Relaxed structures: Li5InO4

In Li5InO4, every In atom was replaced by Al, Ga or Tl. Each began in the structure of Li5InO4, and the atoms and the lattice relaxed within its symmetry.

Li5InO4 (P2/m), relaxed in PBEsol (VASP):
{"group": "P2/m", "cell": {"a": 5.222, "b": 3.238, "c": 5.422, "beta": 92.04}, "sites": [["In", "1f", 0, 0.5, 0.5], ["Li", "1a", 0, 0, 0], ["Li", "2m", 0.3819, 0, 0.68], ["Li", "2n", 0.3497, 0.5, 0.1501], ["O", "2m", 0.2366, 0, 0.3311], ["O", "2n", 0.2593, 0.5, 0.8171]]}

Li5InO4 (P2/m), relaxed in TPSS (VASP):
{"group": "P2/m", "cell": {"a": 5.262, "b": 3.253, "c": 5.456, "beta": 91.98}, "sites": [["In", "1f", 0, 0.5, 0.5], ["Li", "1a", 0, 0, 0], ["Li", "2m", 0.3821, 0, 0.6808], ["Li", "2n", 0.3494, 0.5, 0.149], ["O", "2m", 0.2369, 0, 0.331], ["O", "2n", 0.2599, 0.5, 0.8174]]}

Li5InO4 (P2/m), relaxed in MS-PBEl (VASP):
{"group": "P2/m", "cell": {"a": 5.255, "b": 3.25, "c": 5.462, "beta": 92.09}, "sites": [["In", "1f", 0, 0.5, 0.5], ["Li", "1a", 0, 0, 0], ["Li", "2m", 0.3823, 0, 0.6763], ["Li", "2n", 0.3515, 0.5, 0.1453], ["O", "2m", 0.2364, 0, 0.3293], ["O", "2n", 0.2621, 0.5, 0.815]]}

Li5InO4 (P2/m), relaxed in WC (SIESTA):
{"group": "P2/m", "cell": {"a": 5.262, "b": 3.254, "c": 5.453, "beta": 92.0}, "sites": [["In", "1f", 0, 0.5, 0.5], ["Li", "1a", 0, 0, 0], ["Li", "2m", 0.3811, 0, 0.6801], ["Li", "2n", 0.3483, 0.5, 0.1498], ["O", "2m", 0.2368, 0, 0.3311], ["O", "2n", 0.259, 0.5, 0.8174]]}

Li5AlO4 (P2/m), relaxed in PBEsol (VASP):
{"group": "P2/m", "cell": {"a": 4.99, "b": 3.023, "c": 5.194, "beta": 92.11}, "sites": [["Al", "1f", 0, 0.5, 0.5], ["Li", "1a", 0, 0, 0], ["Li", "2m", 0.3796, 0, 0.6743], ["Li", "2n", 0.3352, 0.5, 0.1483], ["O", "2m", 0.2136, 0, 0.3473], ["O", "2n", 0.2345, 0.5, 0.8034]]}

Li5AlO4 (P2/m), relaxed in r2SCAN (VASP):
{"group": "P2/m", "cell": {"a": 4.972, "b": 3.015, "c": 5.185, "beta": 92.09}, "sites": [["Al", "1f", 0, 0.5, 0.5], ["Li", "1a", 0, 0, 0], ["Li", "2m", 0.381, 0, 0.6735], ["Li", "2n", 0.3359, 0.5, 0.1473], ["O", "2m", 0.2134, 0, 0.3472], ["O", "2n", 0.2351, 0.5, 0.8027]]}

Li5AlO4 (P2/m), relaxed in TPSS (VASP):
{"group": "P2/m", "cell": {"a": 5.028, "b": 3.037, "c": 5.208, "beta": 92.24}, "sites": [["Al", "1f", 0, 0.5, 0.5], ["Li", "1a", 0, 0, 0], ["Li", "2m", 0.3789, 0, 0.6744], ["Li", "2n", 0.334, 0.5, 0.148], ["O", "2m", 0.2129, 0, 0.3472], ["O", "2n", 0.2342, 0.5, 0.8028]]}

Li5AlO4 (P2/m), relaxed in MS-PBEl (VASP):
{"group": "P2/m", "cell": {"a": 5.025, "b": 3.036, "c": 5.196, "beta": 92.37}, "sites": [["Al", "1f", 0, 0.5, 0.5], ["Li", "1a", 0, 0, 0], ["Li", "2m", 0.3793, 0, 0.673], ["Li", "2n", 0.3334, 0.5, 0.149], ["O", "2m", 0.213, 0, 0.3462], ["O", "2n", 0.2365, 0.5, 0.802]]}

Li5AlO4 (P2/m), relaxed in WC (SIESTA):
{"group": "P2/m", "cell": {"a": 5.02, "b": 3.037, "c": 5.221, "beta": 92.14}, "sites": [["Al", "1f", 0, 0.5, 0.5], ["Li", "1a", 0, 0, 0], ["Li", "2m", 0.3778, 0, 0.6739], ["Li", "2n", 0.3342, 0.5, 0.1487], ["O", "2m", 0.2131, 0, 0.3476], ["O", "2n", 0.2344, 0.5, 0.8038]]}

Li5GaO4 (P2/m), relaxed in PBEsol (VASP):
{"group": "P2/m", "cell": {"a": 5.03, "b": 3.118, "c": 5.243, "beta": 92.5}, "sites": [["Ga", "1f", 0, 0.5, 0.5], ["Li", "1a", 0, 0, 0], ["Li", "2m", 0.3756, 0, 0.6745], ["Li", "2n", 0.3391, 0.5, 0.1521], ["O", "2m", 0.2226, 0, 0.3393], ["O", "2n", 0.2423, 0.5, 0.8073]]}

Li5GaO4 (P2/m), relaxed in r2SCAN (VASP):
{"group": "P2/m", "cell": {"a": 5.016, "b": 3.109, "c": 5.238, "beta": 92.36}, "sites": [["Ga", "1f", 0, 0.5, 0.5], ["Li", "1a", 0, 0, 0], ["Li", "2m", 0.376, 0, 0.6736], ["Li", "2n", 0.3411, 0.5, 0.1523], ["O", "2m", 0.2227, 0, 0.3396], ["O", "2n", 0.2429, 0.5, 0.8077]]}

Li5GaO4 (P2/m), relaxed in TPSS (VASP):
{"group": "P2/m", "cell": {"a": 5.072, "b": 3.134, "c": 5.259, "beta": 92.62}, "sites": [["Ga", "1f", 0, 0.5, 0.5], ["Li", "1a", 0, 0, 0], ["Li", "2m", 0.375, 0, 0.6746], ["Li", "2n", 0.3381, 0.5, 0.1517], ["O", "2m", 0.2226, 0, 0.3387], ["O", "2n", 0.2423, 0.5, 0.8067]]}

Li5GaO4 (P2/m), relaxed in MS-PBEl (VASP):
{"group": "P2/m", "cell": {"a": 5.068, "b": 3.135, "c": 5.257, "beta": 93.01}, "sites": [["Ga", "1f", 0, 0.5, 0.5], ["Li", "1a", 0, 0, 0], ["Li", "2m", 0.3772, 0, 0.6722], ["Li", "2n", 0.3434, 0.5, 0.153], ["O", "2m", 0.2229, 0, 0.3378], ["O", "2n", 0.2459, 0.5, 0.8058]]}

Li5GaO4 (P2/m), relaxed in WC (SIESTA):
{"group": "P2/m", "cell": {"a": 5.069, "b": 3.131, "c": 5.272, "beta": 92.44}, "sites": [["Ga", "1f", 0, 0.5, 0.5], ["Li", "1a", 0, 0, 0], ["Li", "2m", 0.374, 0, 0.6743], ["Li", "2n", 0.3383, 0.5, 0.1525], ["O", "2m", 0.2224, 0, 0.3396], ["O", "2n", 0.2424, 0.5, 0.8081]]}

Li5TlO4 (P2/m), unstable to distortion according to a learned potential, relaxed in PBEsol (VASP):
{"group": "P2/m", "cell": {"a": 5.335, "b": 3.339, "c": 5.453, "beta": 93.37}, "sites": [["Li", "1a", 0, 0, 0], ["Li", "2m", 0.3815, 0, 0.6785], ["Li", "2n", 0.3509, 0.5, 0.154], ["O", "2m", 0.2472, 0, 0.3177], ["O", "2n", 0.2682, 0.5, 0.8173], ["Tl", "1f", 0, 0.5, 0.5]]}

Li5TlO4 (P2/m), unstable to distortion according to a learned potential, relaxed in r2SCAN (VASP):
{"group": "P2/m", "cell": {"a": 5.325, "b": 3.325, "c": 5.452, "beta": 93.22}, "sites": [["Li", "1a", 0, 0, 0], ["Li", "2m", 0.3809, 0, 0.6783], ["Li", "2n", 0.3544, 0.5, 0.1529], ["O", "2m", 0.2494, 0, 0.3181], ["O", "2n", 0.2667, 0.5, 0.8181], ["Tl", "1f", 0, 0.5, 0.5]]}

Li5TlO4 (P2/m), unstable to distortion according to a learned potential, relaxed in TPSS (VASP):
{"group": "P2/m", "cell": {"a": 5.38, "b": 3.351, "c": 5.495, "beta": 93.26}, "sites": [["Li", "1a", 0, 0, 0], ["Li", "2m", 0.3824, 0, 0.6795], ["Li", "2n", 0.3504, 0.5, 0.1525], ["O", "2m", 0.2473, 0, 0.3175], ["O", "2n", 0.2692, 0.5, 0.8177], ["Tl", "1f", 0, 0.5, 0.5]]}

Li5TlO4 (P2/m), unstable to distortion according to a learned potential, relaxed in WC (SIESTA):
{"group": "P2/m", "cell": {"a": 5.373, "b": 3.348, "c": 5.495, "beta": 92.94}, "sites": [["Li", "1a", 0, 0, 0], ["Li", "2m", 0.3804, 0, 0.6798], ["Li", "2n", 0.3499, 0.5, 0.1539], ["O", "2m", 0.2474, 0, 0.3196], ["O", "2n", 0.2675, 0.5, 0.8195], ["Tl", "1f", 0, 0.5, 0.5]]}

Li5GaO4 (P2/m), held on the lattice of Li5InO4, relaxed in HSE06 (VASP):
{"group": "P2/m", "cell": {"a": 5.211, "b": 3.232, "c": 5.408, "beta": 92.12}, "sites": [["Ga", "1f", 0, 0.5, 0.5], ["Li", "1a", 0, 0, 0], ["Li", "2m", 0.3674, 0, 0.6699], ["Li", "2n", 0.3317, 0.5, 0.1492], ["O", "2m", 0.2177, 0, 0.339], ["O", "2n", 0.2386, 0.5, 0.798]]}

Li5GaO4 (P2/m), held on the lattice of Li5InO4, relaxed in PBEsol (VASP):
{"group": "P2/m", "cell": {"a": 5.222, "b": 3.238, "c": 5.422, "beta": 92.05}, "sites": [["Ga", "1f", 0, 0.5, 0.5], ["Li", "1a", 0, 0, 0], ["Li", "2m", 0.3666, 0, 0.6706], ["Li", "2n", 0.3305, 0.5, 0.15], ["O", "2m", 0.2188, 0, 0.3391], ["O", "2n", 0.2373, 0.5, 0.7999]]}

Li5GaO4 (P2/m), held on the lattice of Li5InO4, relaxed in r2SCAN (VASP):
{"group": "P2/m", "cell": {"a": 5.208, "b": 3.236, "c": 5.413, "beta": 92.03}, "sites": [["Ga", "1f", 0, 0.5, 0.5], ["Li", "1a", 0, 0, 0], ["Li", "2m", 0.3669, 0, 0.6699], ["Li", "2n", 0.3321, 0.5, 0.1503], ["O", "2m", 0.2186, 0, 0.3393], ["O", "2n", 0.2387, 0.5, 0.8]]}

Li5GaO4 (P2/m), held on the lattice of Li5InO4, relaxed in TPSS (VASP):
{"group": "P2/m", "cell": {"a": 5.263, "b": 3.253, "c": 5.456, "beta": 92.0}, "sites": [["Ga", "1f", 0, 0.5, 0.5], ["Li", "1a", 0, 0, 0], ["Li", "2m", 0.3648, 0, 0.6703], ["Li", "2n", 0.329, 0.5, 0.1492], ["O", "2m", 0.2186, 0, 0.3389], ["O", "2n", 0.2369, 0.5, 0.7995]]}

Li5GaO4 (P2/m), held on the lattice of Li5InO4, relaxed in WC (SIESTA):
{"group": "P2/m", "cell": {"a": 5.263, "b": 3.255, "c": 5.452, "beta": 92.04}, "sites": [["Ga", "1f", 0, 0.5, 0.5], ["Li", "1a", 0, 0, 0], ["Li", "2m", 0.3645, 0, 0.6707], ["Li", "2n", 0.3303, 0.5, 0.1509], ["O", "2m", 0.218, 0, 0.3398], ["O", "2n", 0.2374, 0.5, 0.8012]]}
